Relaxed structures from a DFT study of these cases:
- Ti on Ga's site with added H near the interface of amorphous Al2O3 on amorphous InGa3Zn2O8
- Ti on Ga's site near the interface of amorphous Al2O3 on amorphous InGa3Zn2O8

They can include metastable forms and reference structures, such as a clean host or a free molecule. Learned potentials proposed many of the starting structures, and made any amorphous part.

A periodic cell (Al52Ga29In10O158TiZn20, charge +1), relaxed in r2SCAN:
270
Lattice="11 0 0 0 11 0 0 0 25.3497" pbc="T T T"
Ga 8.352 3.893 0.23
O 7.854 9.372 0.233
O 0.27 9.903 0.286
In 2.504 3.903 0.431
Zn 7.546 0.322 0.706
Zn 3.59 0.683 0.675
O 5.614 7.198 0.764
Ga 9.575 9.086 0.929
Ga 5.533 5.229 0.954
Ga 3.418 7.338 1.001
O 5.779 3.186 1.208
O 3.676 5.469 1.164
O 8.937 5.452 1.165
In 10.967 6.186 1.239
O 1.5 7.725 1.198
O 8.965 2.811 1.618
O 2.976 2.293 1.677
Zn 10.913 2.869 1.691
O 3.28 10.116 1.733
O 0.356 0.988 1.763
Zn 1.433 9.706 1.898
O 8.977 10.549 2.143
O 6.266 0.345 2.183
O 0.77 4.465 2.33
O 9.86 7.791 2.333
Ga 6.031 2.088 2.616
O 6.003 5.494 2.797
Zn 8.298 6.402 2.769
O 3.915 7.828 2.776
O 7.256 7.991 3.129
Ga 10.285 0.378 3.152
Zn 8.671 3.681 3.268
Ga 5.612 7.278 3.287
Ga 3.846 9.872 3.448
Ga 2.806 2.005 3.454
In 7.282 10.008 3.468
O 0.373 9.832 3.606
O 4.635 2.536 3.862
Zn 4.761 4.565 3.888
O 0.953 6.719 3.887
O 7.262 2.449 3.956
Ga 10.711 8.07 3.959
O 2.857 0.345 4.147
Ga 1.256 4.817 4.076
O 10.009 1.848 4.287
O 8.725 5.235 4.31
Zn 2.8 7.136 4.313
O 5.41 9.793 4.405
O 1.743 2.947 4.582
O 3.108 5.205 4.69
O 8.646 10.678 4.94
O 2.944 8.908 5.05
O 5.151 7.228 5.136
Zn 1.593 10.333 5.128
Ga 8.316 1.525 5.213
Ga 5.493 2.447 5.549
O 5.898 4.258 5.624
O 10.072 8.013 5.655
Zn 10.712 2.915 5.848
O 0.529 4.706 5.834
Ga 4.62 8.853 5.955
O 6.662 1.16 6.138
In 7.818 4.974 6.207
Zn 4.81 5.858 6.373
O 8.769 2.868 6.504
In 2.455 3.859 6.511
Zn 10.742 6.324 6.593
O 4.047 2.419 6.728
In 9.143 9.581 6.69
O 0.587 10.295 6.727
O 4.553 10.418 7.017
O 7.113 9.158 7.212
Ga 6.331 10.807 7.38
O 0.964 2.481 7.453
O 9.176 5.76 7.492
O 1.312 7.037 7.528
O 6.313 6.007 7.633
Zn 1.518 0.624 7.734
O 3.669 5.082 7.748
O 4.235 8.015 7.793
Ga 0.857 8.747 7.8
O 8.848 0.256 8.075
Ga 4.438 1.874 8.431
In 8.036 2.211 8.481
O 10.112 8.875 8.498
Zn 2.891 6.71 8.648
O 6.118 1.136 8.716
In 6.231 7.821 8.726
Ga 3.875 9.742 8.69
O 3.131 0.694 8.875
Ga 5.438 4.79 8.873
O 2.055 9.422 8.978
O 7.121 3.989 9.056
Ga 0.367 2.737 9.219
Zn 8.789 5.131 9.254
O 9.653 3.234 9.544
O 4.491 3.262 9.638
O 0.252 0.864 9.703
O 5.5 9.653 9.658
Ga 9.586 10.928 9.782
O 1.623 3.948 9.856
Ga 9.506 7.901 9.93
O 4.9 6.245 9.982
O 7.792 7.251 9.984
Zn 1.905 0.004 10.348
O 10.161 6.252 10.323
Zn 6.298 0.224 10.572
O 8.21 1.008 10.559
Ga 3.089 3.274 10.808
O 2.372 6.848 10.772
O 9.762 9.468 10.999
In 0.76 5.376 11.214
O 3.024 9.807 11.336
O 2.44 1.705 11.507
In 9.154 2.596 11.677
Zn 7.772 6.299 11.741
Ti 4.293 6.358 11.713
O 5.31 1.036 12.05
O 3.623 4.606 12.034
Ga 2.186 8.35 11.959
O 10.98 3.542 12.081
O 8.179 4.475 12.124
O 5.924 6.898 12.398
Zn 3.677 0.175 12.545
O 10.278 1.03 12.801
Ga 1.053 1.504 12.784
Ga 9.805 9.102 12.847
O 8.426 7.832 12.932
O 3.475 7.514 13.042
O 0.59 8.305 12.967
O 0.737 5.632 13.302
Ga 6.189 1.86 13.401
O 1.956 0.013 13.494
O 8.034 2.112 13.606
Ga 6.705 8.248 13.559
O 5.996 3.673 13.664
Zn 4.125 4.099 13.813
Al 7.83 4.097 13.821
O 6.544 10.043 13.769
Al 0.173 4.056 13.865
O 1.392 2.762 14.02
Al 0.718 7.061 14.28
O 9.695 10.005 14.437
Ga 9.441 0.933 14.573
O 9.532 4.042 14.58
O 7.485 5.623 14.765
Al 3.749 7.527 14.899
O 4.198 5.71 15.011
O 5.518 1.364 15.113
O 5.769 7.615 15.09
O 3.408 9.333 15.12
Al 2.031 10.478 15.15
O 2.093 6.837 15.302
O 10.332 7.281 15.303
Al 6.476 10.845 15.316
O 3.314 3.431 15.52
Al 5.877 5.787 15.628
Al 8.777 6.489 15.714
Al 1.503 2.508 15.807
O 0.841 4.3 15.813
O 8.072 0.374 15.902
O 10.558 1.914 15.852
Al 2.534 5.141 15.854
O 2.328 0.957 16.046
Al 9.971 8.994 15.957
O 0.701 9.658 16.032
O 8.285 8.213 16.081
Al 4.818 2.693 16.18
Al 9.834 3.567 16.371
O 5.848 4.126 16.475
O 5.775 9.802 16.524
Al 6.63 8.218 16.751
Al 4.107 9.382 16.772
O 8.143 2.871 16.945
O 9.025 5.186 16.918
O 4.08 7.652 16.993
O 6.72 6.379 17.175
Al 7.365 4.42 17.37
Al 8.033 1.21 17.474
O 2.637 5.302 17.599
O 4.381 1.949 17.672
O 2.943 10.21 17.669
O 1.619 2.588 17.757
Al 1.191 9.636 17.772
Al 2.751 1.04 17.925
Al 2.919 6.976 18.145
O 10.257 9.131 18.092
O 10.395 3.483 18.181
O 1.467 7.968 18.229
O 6.608 0.622 18.331
Al 1.279 4.343 18.367
O 9.441 0.83 18.475
Al 10.998 1.82 18.536
O 6.928 8.543 18.474
O 0.973 0.233 18.575
O 0.204 5.738 18.586
Al 7.329 6.838 18.941
Al 9.546 5.066 18.955
Al 10.829 7.445 18.957
O 7.592 4.788 19.085
O 9.076 6.874 19.075
Al 5.212 1.566 19.224
Al 9.537 10.262 19.343
Al 6.458 10.07 19.397
O 4.796 9.362 19.635
O 3.465 0.954 19.681
O 3.537 6.801 19.767
O 6.043 2.917 20.138
O 1.973 4.251 20.078
O 6.037 6.446 20.093
O 0.555 1.918 20.244
O 8.046 10.098 20.229
Al 1.074 0.167 20.475
Al 6.22 4.705 20.537
O 5.786 0.466 20.627
Al 4.984 7.841 20.629
O 2.184 9.751 20.59
O 9.867 4.709 20.677
O 0.263 7.508 20.677
Al 3.862 10.482 20.678
Al 3.023 5.507 20.831
O 10.528 10.336 20.767
Al 1.388 3.038 21.258
O 4.45 4.615 21.402
Al 6.65 1.818 21.492
Al 0.12 5.839 21.543
Al 1.805 8.161 21.535
O 6.329 8.604 21.596
O 1.877 6.26 21.932
O 3.673 8.196 21.883
Al 7.691 9.581 21.894
O 8.331 2.353 21.974
O 7.263 4.888 22.037
Al 8.949 4.217 22.148
O 1.09 0.42 22.271
O 2.767 2.456 22.264
O 0.49 3.989 22.402
O 3.994 10.93 22.489
Al 10.707 10.19 22.59
Al 4.207 3.403 22.675
O 9.179 9.066 22.721
O 9.853 6.04 22.774
O 7.183 0.112 22.85
O 5.698 2.466 22.851
Al 2.563 0.828 23.049
O 0.898 8.842 23.04
Al 8.525 1.372 23.467
Al 6.647 5.772 23.453
O 5.072 6.395 23.466
Al 4.279 7.916 23.487
Al 5.454 10.806 23.531
Al 9.314 7.482 23.553
O 10.024 0.485 23.88
O 9.313 3.767 23.947
Al 0.078 3.975 24.078
O 7.646 7.119 24.051
O 5.452 9.145 24.151
O 4.097 3.497 24.436
O 2.95 8.026 24.643
O 2.145 0.558 24.703
Al 5.752 2.601 24.772
O 6.687 4.583 24.833
Al 1.121 8.399 24.784
O 5.168 0.868 24.908
O 7.578 1.923 24.873
O 0.963 5.176 25.002
O 10.331 7.709 24.995
O 0.55 2.605 25.094
Al 6.641 8.198 25.078
Al 0.437 0.759 25.235

A periodic cell (Al52Ga29In10O158TiZn20, charge +1), relaxed in r2SCAN:
270
Lattice="11 0 0 0 11 0 0 0 25.3497" pbc="T T T"
Ga 8.36 3.896 0.227
O 7.867 9.376 0.219
O 0.278 9.901 0.279
In 2.508 3.899 0.433
Zn 7.567 0.329 0.707
Zn 3.602 0.674 0.672
O 5.614 7.189 0.738
Ga 9.582 9.084 0.924
Ga 5.538 5.226 0.952
Ga 3.423 7.333 0.998
O 5.788 3.184 1.205
O 3.68 5.464 1.159
O 8.942 5.453 1.157
In 10.972 6.183 1.237
O 1.505 7.721 1.191
O 8.964 2.81 1.617
O 2.984 2.284 1.668
Zn 10.91 2.865 1.689
O 3.279 10.108 1.727
O 0.357 0.984 1.761
Zn 1.432 9.697 1.899
O 8.977 10.548 2.134
O 6.264 0.34 2.164
O 0.778 4.458 2.312
O 9.856 7.786 2.322
Ga 6.021 2.079 2.611
O 6.002 5.491 2.792
Zn 8.295 6.391 2.766
O 3.919 7.82 2.768
Ga 10.283 0.372 3.15
O 7.252 7.987 3.104
Zn 8.661 3.662 3.277
Ga 5.612 7.273 3.293
Ga 2.799 1.994 3.445
Ga 3.836 9.864 3.446
In 7.273 10.003 3.455
O 0.362 9.82 3.6
O 4.627 2.523 3.854
Zn 4.756 4.556 3.879
O 0.943 6.712 3.865
O 7.251 2.429 3.953
Ga 10.697 8.059 3.956
O 2.836 0.334 4.138
Ga 1.251 4.811 4.063
O 9.99 1.84 4.28
O 8.71 5.224 4.309
Zn 2.791 7.129 4.301
O 5.404 9.788 4.393
O 1.732 2.941 4.562
O 3.099 5.201 4.667
O 8.63 10.665 4.933
O 2.939 8.902 5.033
O 5.151 7.224 5.13
Zn 1.58 10.318 5.129
Ga 8.299 1.508 5.217
Ga 5.481 2.435 5.545
O 5.884 4.247 5.612
O 10.032 7.979 5.641
Zn 10.688 2.907 5.832
O 0.509 4.694 5.813
Ga 4.615 8.849 5.951
O 6.65 1.155 6.151
In 7.796 4.972 6.209
Zn 4.786 5.853 6.358
O 8.75 2.857 6.503
In 2.433 3.836 6.493
Zn 10.713 6.297 6.596
O 4.029 2.405 6.712
In 9.101 9.549 6.676
O 0.532 10.263 6.702
O 4.534 10.429 6.997
O 7.07 9.136 7.197
O 0.932 2.45 7.416
Ga 6.312 10.796 7.392
O 9.153 5.735 7.513
O 1.29 7.017 7.505
O 6.293 6.001 7.62
Zn 1.476 0.585 7.719
O 3.64 5.063 7.71
O 4.201 8.02 7.756
Ga 0.811 8.715 7.784
O 8.784 0.229 8.066
Ga 4.405 1.867 8.42
In 7.994 2.201 8.472
O 10.061 8.835 8.485
O 6.086 1.133 8.723
Zn 2.865 6.686 8.652
In 6.179 7.808 8.727
Ga 3.836 9.744 8.657
O 3.094 0.692 8.858
Ga 5.392 4.787 8.854
O 2.012 9.439 8.926
O 7.073 3.978 9.055
Ga 0.319 2.716 9.17
Zn 8.737 5.099 9.274
O 9.61 3.203 9.543
O 4.439 3.258 9.625
O 5.456 9.657 9.633
O 0.205 0.847 9.661
O 1.553 3.929 9.818
Ga 9.55 10.907 9.758
O 4.774 6.266 9.888
Ga 9.442 7.877 9.928
O 7.707 7.301 10.054
Zn 1.849 10.991 10.321
O 10.05 6.219 10.36
Zn 6.269 0.206 10.566
O 8.187 0.977 10.569
O 2.183 6.829 10.706
Ga 3.013 3.254 10.771
O 9.788 9.456 10.977
In 0.691 5.355 11.21
O 2.954 9.791 11.305
O 2.405 1.674 11.473
In 9.152 2.558 11.678
Ti 4.29 6.244 11.684
Zn 7.728 6.294 11.806
Ga 2.152 8.294 11.885
O 3.47 4.54 12.041
O 5.316 0.968 12.092
O 10.992 3.499 12.094
O 8.227 4.437 12.143
O 5.852 6.279 12.38
Zn 3.642 0.157 12.492
O 10.286 0.987 12.808
Ga 1.047 1.526 12.775
Ga 9.886 9.155 12.817
O 3.52 7.521 12.924
O 8.463 7.877 12.946
O 0.611 8.328 13.009
O 0.616 5.662 13.32
O 1.958 0.036 13.491
Ga 6.218 1.754 13.455
O 8.059 2.063 13.651
O 6.023 3.586 13.696
Zn 4.175 4.08 13.759
Al 7.839 4.054 13.823
Al 0.163 4.055 13.873
O 6.691 10.227 13.941
O 1.386 2.767 14.033
Ga 7.187 8.509 14.09
Al 0.682 7.077 14.32
O 9.668 9.997 14.445
Ga 9.453 0.938 14.597
O 9.536 3.998 14.609
Al 3.789 7.533 14.715
O 7.521 5.61 14.753
O 4.219 5.725 14.967
O 5.77 7.633 15.026
O 3.403 9.301 15.1
Al 2.049 10.495 15.13
O 5.548 1.401 15.21
O 2.135 6.86 15.246
O 10.31 7.317 15.402
O 3.331 3.454 15.51
Al 6.524 10.952 15.515
Al 5.901 5.783 15.558
Al 1.536 2.525 15.809
O 0.872 4.32 15.832
Al 2.571 5.165 15.828
Al 8.753 6.481 15.761
O 10.586 1.907 15.887
O 8.133 8.255 15.916
O 8.166 0.368 16.027
O 2.365 0.968 16.042
Al 9.978 9.049 15.991
O 0.714 9.692 16.016
Al 4.822 2.739 16.199
Al 9.85 3.556 16.386
O 5.857 4.164 16.475
O 5.754 9.811 16.568
Al 4.09 9.379 16.738
Al 6.457 8.166 16.82
O 9.049 5.181 16.934
O 8.149 2.888 16.98
O 6.78 6.375 17.139
O 4.251 7.681 17.099
Al 7.369 4.439 17.376
Al 8.079 1.25 17.558
O 2.686 5.338 17.578
O 4.394 1.992 17.695
Al 1.219 9.656 17.748
O 2.959 10.219 17.657
O 1.651 2.598 17.76
Al 2.781 1.053 17.922
O 10.241 9.146 18.03
O 10.42 3.485 18.185
Al 2.986 7 18.151
O 1.504 7.982 18.188
O 6.62 0.628 18.328
Al 1.326 4.361 18.339
O 9.472 0.861 18.548
Al 0.035 1.833 18.544
O 6.958 8.531 18.478
O 0.989 0.235 18.569
O 0.239 5.741 18.557
Al 9.583 5.067 18.939
Al 10.875 7.438 18.929
Al 7.368 6.833 18.96
O 9.118 6.886 19.042
O 7.61 4.818 19.088
Al 5.226 1.576 19.234
Al 9.558 10.263 19.345
Al 6.474 10.07 19.401
O 4.821 9.364 19.65
O 3.487 0.948 19.678
O 3.546 6.815 19.789
O 6.072 2.926 20.134
O 1.991 4.264 20.067
O 6.05 6.452 20.087
O 0.592 1.916 20.247
O 8.066 10.095 20.224
Al 1.097 0.164 20.473
Al 6.231 4.712 20.543
O 5.814 0.476 20.626
O 0.301 7.506 20.648
Al 5.005 7.846 20.645
O 2.205 9.747 20.58
O 9.887 4.723 20.663
Al 3.878 10.479 20.683
Al 3.037 5.512 20.837
O 10.557 10.315 20.758
Al 1.408 3.051 21.252
O 4.464 4.612 21.395
Al 6.672 1.826 21.496
Al 0.139 5.846 21.538
Al 1.829 8.164 21.533
O 6.358 8.601 21.598
O 1.892 6.263 21.94
O 3.691 8.213 21.89
Al 7.711 9.589 21.896
O 8.352 2.36 21.971
O 7.282 4.895 22.032
Al 8.972 4.231 22.143
O 1.109 0.411 22.267
O 2.779 2.462 22.261
O 0.497 3.993 22.394
O 4.011 10.94 22.484
Al 10.727 10.186 22.589
Al 4.22 3.407 22.677
O 9.197 9.068 22.716
O 7.2 0.118 22.847
O 5.714 2.476 22.847
O 9.861 6.051 22.754
Al 2.577 0.833 23.048
O 0.912 8.835 23.033
O 5.083 6.394 23.433
Al 8.544 1.378 23.465
Al 6.659 5.772 23.452
Al 4.292 7.914 23.494
Al 5.47 10.809 23.53
Al 9.323 7.484 23.55
O 10.041 0.486 23.871
O 9.325 3.779 23.943
O 7.657 7.119 24.048
Al 0.091 3.972 24.075
O 5.464 9.147 24.146
O 4.105 3.499 24.435
O 2.958 8.021 24.641
O 2.156 0.557 24.699
Al 5.763 2.605 24.771
O 6.693 4.58 24.827
Al 1.129 8.393 24.781
O 5.176 0.874 24.9
O 7.592 1.926 24.867
O 0.972 5.176 24.994
O 10.342 7.705 24.988
O 0.557 2.602 25.089
Al 6.653 8.199 25.077
Al 0.449 0.755 25.235

A periodic cell (Al52Ga29In10O158TiZn20, charge +1), relaxed in HSE06:
270
Lattice="11 0 0 0 11 0 0 0 25.3497" pbc="T T T"
Ga 8.366 3.929 0.218
O 7.861 9.359 0.223
O 0.271 9.9 0.276
In 2.529 3.899 0.397
Zn 7.52 0.297 0.684
Zn 3.581 0.688 0.663
O 5.612 7.198 0.711
Ga 5.541 5.239 0.934
Ga 9.579 9.081 0.922
Ga 3.437 7.335 0.97
O 3.685 5.467 1.118
O 8.945 5.484 1.143
O 5.79 3.183 1.194
In 10.973 6.188 1.221
O 1.512 7.715 1.169
O 8.979 2.853 1.598
O 0.345 0.996 1.732
O 2.966 2.31 1.67
Zn 10.931 2.884 1.653
O 3.277 10.138 1.749
Zn 1.438 9.691 1.879
O 8.982 10.535 2.144
O 6.285 0.352 2.192
O 0.735 4.489 2.345
O 9.881 7.794 2.327
Ga 6.052 2.096 2.608
O 3.932 7.828 2.74
O 5.992 5.512 2.772
Zn 8.311 6.417 2.763
Ga 10.293 0.386 3.122
O 7.253 8.002 3.104
Zn 8.676 3.68 3.264
Ga 5.616 7.291 3.283
Ga 2.824 2.021 3.451
Ga 3.854 9.899 3.452
In 7.294 10.008 3.465
O 0.379 9.843 3.592
O 7.278 2.446 3.948
O 4.655 2.545 3.851
Zn 4.775 4.574 3.884
O 0.963 6.739 3.903
Ga 10.72 8.084 3.957
Ga 1.263 4.834 4.074
O 2.872 0.369 4.154
O 10.016 1.823 4.29
O 8.706 5.239 4.302
Zn 2.819 7.144 4.274
O 5.422 9.779 4.389
O 1.763 2.965 4.574
O 3.116 5.213 4.675
O 2.961 8.919 5.017
O 8.614 10.671 4.962
O 5.145 7.228 5.123
Zn 1.599 10.33 5.113
Ga 8.319 1.519 5.209
Ga 5.495 2.457 5.545
O 5.914 4.263 5.617
O 10.072 8.037 5.648
O 0.541 4.71 5.826
Zn 10.715 2.921 5.852
Ga 4.62 8.852 5.939
O 6.658 1.174 6.134
In 7.826 4.962 6.197
Zn 4.829 5.861 6.376
O 8.773 2.858 6.5
In 2.462 3.863 6.495
Zn 10.751 6.338 6.587
O 4.059 2.436 6.73
In 9.144 9.585 6.701
O 0.625 10.298 6.733
O 4.564 10.411 7.003
O 7.129 9.175 7.239
Ga 6.333 10.816 7.364
O 0.977 2.504 7.465
O 9.18 5.743 7.467
O 1.303 7.058 7.545
O 6.315 6.012 7.644
Zn 1.514 0.644 7.749
O 3.666 5.08 7.733
O 4.249 8.018 7.777
Ga 0.865 8.766 7.822
O 8.872 0.266 8.087
Ga 4.448 1.882 8.429
In 8.05 2.209 8.486
O 10.116 8.88 8.502
Zn 2.897 6.709 8.625
O 6.126 1.135 8.709
In 6.235 7.828 8.724
Ga 3.888 9.743 8.672
O 3.149 0.695 8.865
Ga 5.443 4.795 8.88
O 7.122 3.979 9.03
O 2.082 9.422 8.988
Ga 0.374 2.746 9.231
Zn 8.799 5.13 9.233
O 9.657 3.231 9.547
O 4.481 3.268 9.633
O 0.271 0.869 9.7
O 5.495 9.65 9.655
Ga 9.601 10.942 9.795
O 1.617 3.949 9.896
Ga 9.501 7.907 9.931
O 4.889 6.238 9.99
O 7.793 7.246 9.976
O 10.167 6.263 10.319
Zn 1.942 0.015 10.351
Zn 6.3 0.231 10.57
O 8.228 1.021 10.565
Ga 3.093 3.279 10.823
O 2.375 6.839 10.809
O 9.754 9.469 11.005
In 0.741 5.383 11.231
O 3.005 9.799 11.374
O 2.446 1.71 11.526
In 9.158 2.603 11.692
Zn 7.749 6.301 11.748
Ti 4.275 6.361 11.71
O 3.654 4.609 12.039
Ga 2.185 8.338 11.993
O 5.33 1.024 12.072
O 10.958 3.566 12.093
O 8.165 4.47 12.136
O 5.899 6.91 12.394
Zn 3.698 0.151 12.568
O 10.297 1.047 12.817
Ga 1.077 1.487 12.819
O 8.403 7.839 12.931
Ga 9.796 9.084 12.853
O 0.581 8.291 12.98
O 3.475 7.497 13.064
O 0.737 5.627 13.314
Ga 6.205 1.847 13.424
O 1.98 0.016 13.534
O 8.046 2.104 13.61
Ga 6.684 8.243 13.566
O 6.01 3.656 13.694
Zn 4.15 4.112 13.826
Al 7.833 4.093 13.834
O 6.527 10.033 13.795
Al 0.166 4.053 13.87
O 1.389 2.771 14.03
Al 0.716 7.05 14.295
O 9.693 10.003 14.434
Ga 9.444 0.934 14.577
O 9.531 4.041 14.594
O 7.487 5.617 14.782
Al 3.747 7.515 14.922
O 4.203 5.705 15.036
O 5.524 1.357 15.129
O 5.775 7.605 15.107
O 3.413 9.319 15.14
Al 2.045 10.471 15.185
O 2.091 6.821 15.314
O 10.323 7.275 15.305
Al 6.476 10.835 15.338
O 3.321 3.428 15.525
Al 5.882 5.783 15.647
Al 8.77 6.485 15.736
Al 1.497 2.51 15.816
O 0.843 4.295 15.829
O 8.073 0.373 15.907
O 10.558 1.915 15.854
Al 2.536 5.128 15.865
Al 9.972 8.989 15.945
O 0.696 9.652 16.038
O 2.323 0.963 16.059
O 8.293 8.212 16.098
Al 4.821 2.69 16.19
Al 9.838 3.561 16.379
O 5.853 4.122 16.492
O 5.777 9.787 16.543
Al 6.639 8.211 16.765
Al 4.111 9.364 16.794
O 9.03 5.179 16.929
O 8.15 2.867 16.957
O 4.074 7.636 17
O 6.735 6.373 17.181
Al 7.373 4.413 17.376
Al 8.036 1.205 17.481
O 2.633 5.293 17.607
O 4.384 1.94 17.678
O 2.928 10.205 17.652
O 1.619 2.584 17.765
Al 1.182 9.627 17.778
Al 2.752 1.035 17.927
Al 2.91 6.965 18.146
O 10.266 9.126 18.105
O 10.404 3.482 18.186
O 1.466 7.962 18.236
O 6.616 0.61 18.34
Al 1.272 4.337 18.367
O 9.453 0.831 18.467
Al 0.007 1.819 18.536
O 6.924 8.523 18.49
O 0.973 0.228 18.578
O 0.205 5.735 18.595
Al 9.55 5.065 18.958
Al 7.333 6.822 18.95
Al 10.829 7.441 18.964
O 7.593 4.783 19.09
O 9.079 6.865 19.079
Al 5.219 1.545 19.222
Al 9.555 10.271 19.337
Al 6.46 10.047 19.423
O 4.779 9.36 19.603
O 3.47 0.938 19.676
O 3.545 6.79 19.761
O 6.048 2.902 20.139
O 1.974 4.252 20.077
O 6.04 6.433 20.101
O 0.566 1.915 20.242
O 8.066 10.114 20.216
Al 1.079 0.165 20.472
Al 6.222 4.691 20.537
O 5.79 0.453 20.627
Al 4.984 7.839 20.601
O 2.179 9.745 20.587
O 9.87 4.704 20.678
O 0.265 7.499 20.68
Al 3.857 10.464 20.67
Al 3.031 5.501 20.827
O 10.534 10.338 20.766
Al 1.397 3.036 21.252
O 4.452 4.597 21.396
Al 6.663 1.804 21.485
Al 0.13 5.829 21.538
Al 1.806 8.156 21.527
O 6.337 8.647 21.518
O 1.888 6.263 21.923
O 3.681 8.208 21.86
Al 7.706 9.593 21.874
O 8.336 2.353 21.969
O 7.267 4.878 22.033
Al 8.951 4.214 22.142
O 1.091 0.417 22.265
O 2.769 2.449 22.258
O 0.505 3.994 22.393
O 3.993 10.929 22.477
Al 10.713 10.188 22.582
Al 4.22 3.379 22.659
O 9.184 9.065 22.707
O 7.195 0.116 22.832
O 5.705 2.44 22.844
O 9.867 6.035 22.771
Al 2.564 0.821 23.037
O 0.899 8.838 23.031
Al 6.651 5.775 23.437
O 5.087 6.415 23.421
Al 8.532 1.377 23.46
Al 9.328 7.483 23.537
Al 4.287 7.928 23.464
Al 5.462 10.82 23.503
O 10.028 0.483 23.867
O 9.321 3.764 23.937
O 7.655 7.124 24.015
Al 0.085 3.971 24.063
O 5.474 9.152 24.106
O 4.114 3.482 24.417
O 2.964 8.04 24.626
O 2.146 0.553 24.689
Al 5.765 2.584 24.765
O 6.697 4.596 24.826
Al 1.126 8.401 24.772
O 5.175 0.855 24.901
O 7.581 1.909 24.863
O 0.97 5.151 25.008
O 10.339 7.711 24.982
Al 6.649 8.196 25.042
O 0.562 2.599 25.065
Al 0.438 0.756 25.215
